Relaxed surfaces of La29Se3As24Te4 (I4/mmm)

Miller indices refer to the conventional cell with roughly a = 4.4 Å, c = 185.3 Å. A slab's termination, or an adsorbate's site, needn't be the most stable one. Unless it was free, the lattice is the bulk crystal's, which may come from another functional.

A (001) slab (24 As, 29 La, 3 Se and 4 Te atoms), relaxed in r2SCAN+rVV10 with the first 52 atoms held:
60
Lattice="4.3756 0 0 0 4.3756 0 0 0 105.5818" pbc="T T F"
Se 0 0 14.004
La 2.188 2.188 14.751
As 2.188 0 17.089
As 0 2.188 17.089
La 0 0 19.427
Se 2.188 2.188 20.174
La 2.188 2.188 23.044
As 0 0 23.269
La 0 0 26.332
Te 2.188 2.188 26.358
As 0 0 29.445
La 2.188 2.188 29.635
La 0 0 32.636
As 2.188 2.188 32.616
As 0 0 35.697
La 2.188 2.188 35.695
La 0 0 38.755
As 2.188 2.188 38.778
La 2.188 2.188 41.758
As 0 0 41.941
La 0 0 45.039
Te 2.188 2.188 45.036
As 0 0 48.133
La 2.188 2.188 48.315
La 0 0 51.316
As 2.188 2.188 51.297
As 0 0 54.373
La 2.188 2.188 54.38
La 0 0 57.431
As 2.188 2.188 57.467
La 2.188 2.188 60.466
As 0 0 60.584
La 0 0 63.603
Se 2.188 2.188 63.603
As 0 0 66.622
La 2.188 2.188 66.74
As 2.188 2.188 69.739
La 0 0 69.775
As 0 0 72.833
La 2.188 2.188 72.827
La 0 0 75.89
As 2.188 2.188 75.91
La 2.188 2.188 78.891
As 0 0 79.073
La 0 0 82.167
Te 2.188 2.188 82.17
As 0 0 85.265
La 2.188 2.188 85.448
As 2.188 2.188 88.428
La 0 0 88.452
As 0 0 91.51
La 2.188 2.188 91.511
Te 0 0 7.588
La 2.188 2.188 8.136
As 2.188 2.188 11.028
La 0 0 11.16
La 0 0 94.6
As 2.188 2.188 94.592
La 2.188 2.188 97.595
As 0 0 97.651
